Relaxed point defects in ScNbP (Pnma)

Each is one defect in a periodic cell, named by the atoms that it adds and removes. Nearby atoms may have rearranged, and its site needn't be the most stable one. Unless it was free, the lattice is the bulk crystal's, which may come from another functional.

One interstitial O atom (Nb24OP24Sc24), relaxed in LDA with the lattice free:
73
Lattice="-6.7959 0 8.1586 -6.8252 10.5467 -0.0242 -13.7091 21.0934 -16.4141" pbc="T T T"
P -15.476 23.732 -15.271
Sc -16.87 25.494 -13.702
P -19.006 27.17 -13.648
Nb -14.669 20.214 -12.827
Nb -12.837 18.446 -11.907
Nb -19.618 25.507 -11.899
P -15.365 21.975 -11.19
P -22.217 28.993 -11.228
Sc -17.383 23.729 -11.013
Sc -24.209 30.767 -11.027
Sc -13.975 20.211 -9.615
Sc -20.791 23.731 -9.631
Sc -20.8 27.227 -9.64
P -18.767 21.978 -9.44
P -18.77 25.476 -9.433
P -12.041 18.446 -9.266
Nb -16.185 18.446 -8.734
Nb -16.192 21.969 -8.735
Nb -11.188 16.663 -7.754
Nb -18.008 20.219 -7.818
Nb -18.015 23.72 -7.796
P -8.622 13.16 -7.064
P -15.438 16.684 -7.097
P -15.438 20.208 -7.097
Sc -20.263 21.993 -6.953
Sc -13.418 14.929 -6.898
Sc -13.418 18.446 -6.889
Sc -10.016 11.397 -5.495
Sc -10.003 14.914 -5.496
Sc -16.871 18.446 -5.532
P -18.977 20.268 -5.465
P -12.028 13.162 -5.312
P -12.017 16.68 -5.312
Nb -21.418 23.723 -4.662
Nb -7.757 9.638 -4.597
Nb -14.583 16.707 -4.621
Nb -5.879 7.899 -3.657
Nb -12.758 14.926 -3.685
O -17.617 18.446 -3.704
Nb -19.589 21.932 -3.716
P -8.492 11.415 -2.979
P -15.317 14.929 -3.003
P -15.131 18.446 -2.898
Sc -10.529 13.163 -2.806
Sc -17.291 16.711 -2.783
Sc -17.291 20.181 -2.783
Sc -7.084 9.673 -1.376
Sc -13.936 13.161 -1.424
Sc -13.909 16.672 -1.401
P -11.915 11.416 -1.226
P -11.912 14.914 -1.233
Nb -9.352 7.899 -0.504
Nb -9.336 11.43 -0.524
Nb -16.162 14.915 -0.548
Nb -4.328 6.126 0.413
Nb -11.158 9.682 0.429
Nb -11.16 13.172 0.411
P -8.598 6.131 1.105
P -8.598 9.667 1.105
Sc -6.583 4.352 1.278
Sc -6.587 7.899 1.291
Sc -13.389 11.416 1.285
Sc -3.149 0.884 2.711
Sc -9.978 7.899 2.683
P -5.174 2.636 2.895
P -11.987 9.665 2.871
Nb -14.564 13.169 3.545
Nb -7.785 6.131 3.563
Nb -12.729 11.419 4.498
P -8.481 4.37 5.2
Sc -10.5 6.124 5.387
P -11.86 7.899 6.958
Nb -9.308 4.376 7.655
